Relaxed crystal structures

As2S3 (P-1), relaxed in HSE06+D3:
{"group": "P-1", "cell": {"a": 5.722, "b": 8.518, "c": 9.962, "alpha": 77.93, "beta": 77.4, "gamma": 89.66}, "sites": [["As", "2i", 0.0636, 0.1324, 0.3365], ["As", "2i", 0.1839, 0.8224, 0.1593], ["As", "2i", 0.3875, 0.6862, 0.8321], ["As", "2i", 0.3884, 0.3647, 0.6718], ["S", "2i", 0.0494, 0.2776, 0.6248], ["S", "2i", 0.0888, 0.0821, 0.1196], ["S", "2i", 0.2508, 0.4285, 0.884], ["S", "2i", 0.2405, 0.3814, 0.2572], ["S", "2i", 0.3117, 0.7802, 0.6167], ["S", "2i", 0.4993, 0.1156, 0.7602]]}
